Relaxed point defects in Ba3CaRu2O9 (P63/mmc)

Each is one defect in a periodic cell, named by the atoms that it adds and removes. Nearby atoms may have rearranged, and its site needn't be the most stable one. Unless it was free, the lattice is the bulk crystal's, which may come from another functional.

One interstitial Si atom (Ba18Ca6O54Ru12Si), relaxed in r2SCAN with the lattice free:
91
Lattice="-8.9013 -5.1476 0.1089 8.9012 -5.1477 0.109 -0.0001 -0.3013 14.7368" pbc="T T T"
O 1.989 -9.125 0.674
Ba 0.072 -6.746 1.346
O -4.797 -4.941 1.335
O 4.729 -4.163 1.305
O -1.416 -4.102 1.337
O 1.393 -4.326 1.398
O 3.339 -7.001 1.547
Ba 6.074 -6.789 1.521
O -1.397 -9.356 1.574
O -2.704 -6.956 1.576
O 0.005 -1.758 1.57
Ba 2.882 -2.227 2.035
Ru -5.888 -3.452 2.363
Ru -2.838 -8.576 2.533
Ru -0.025 -3.435 2.509
O -6.21 -5.032 3.584
O -0.074 -5.082 3.68
O 5.91 -5.044 3.671
O 1.698 -7.798 3.778
Ba -2.925 -5.241 3.776
O -4.629 -2.902 3.824
O -4.226 -7.858 3.902
Ba 2.901 -5.398 3.878
Ba 8.774 -5.277 3.891
O -1.405 -2.712 3.875
O -1.631 -7.948 4.039
O 1.345 -2.799 3.971
Ru -6.038 -3.639 5.064
Ru -0.084 -3.631 5.121
Ru 5.866 -3.634 5.146
O -4.732 -4.608 6.03
O -1.507 -4.506 6.049
O 4.412 -4.491 6.006
Ba -3.013 -1.907 6.016
O 1.424 -9.563 6.13
O 7.172 -4.568 6.124
O 1.257 -4.548 6.111
Ba 2.871 -1.926 6.14
Ba -0.095 -7.001 6.178
O 2.94 -7.268 6.312
O -0.08 -2.145 6.304
O -3.061 -7.304 6.425
Ca -3.088 -5.297 7.462
Ca 2.887 -5.297 7.462
Ca 8.818 -5.297 7.462
O -3.061 -3.29 8.499
O -0.08 -8.449 8.619
O 2.94 -3.326 8.612
Ba -0.095 -3.593 8.746
Ba 2.871 -8.667 8.784
O 1.257 -6.045 8.813
O 7.172 -6.026 8.8
O 1.424 -1.031 8.794
Ba -3.013 -8.687 8.908
O -1.507 -6.087 8.875
O 4.412 -6.103 8.918
O -4.732 -5.985 8.894
Ru -0.084 -6.963 9.803
Ru 5.866 -6.959 9.778
Ru -6.038 -6.954 9.86
O -1.632 -2.646 10.885
O -1.405 -7.882 11.049
O 1.345 -7.795 10.953
Ba 8.774 -5.317 11.033
Ba 2.901 -5.195 11.046
O -4.226 -2.735 11.022
O -4.629 -7.691 11.1
Ba -2.925 -5.352 11.148
O 1.698 -2.796 11.146
O -0.074 -5.512 11.244
O -6.21 -5.561 11.34
O 5.91 -5.55 11.253
Ru -0.025 -7.158 12.415
Ru -2.838 -2.017 12.391
Ru -5.888 -7.141 12.56
Ba 2.882 -8.366 12.889
O -2.704 -3.637 13.348
O -1.397 -1.238 13.35
O 0.005 -8.836 13.354
Ba 6.074 -3.804 13.403
O 3.339 -3.592 13.377
O 1.393 -6.267 13.526
O -1.416 -6.492 13.587
O 4.729 -6.431 13.619
O -4.797 -5.653 13.589
Ba 0.072 -3.847 13.578
O 1.989 -1.469 14.25
Ca -8.862 -5.447 14.83
Si -5.854 -5.447 14.83
Ca -2.831 -5.447 14.83
Ca 3.068 -5.447 14.83
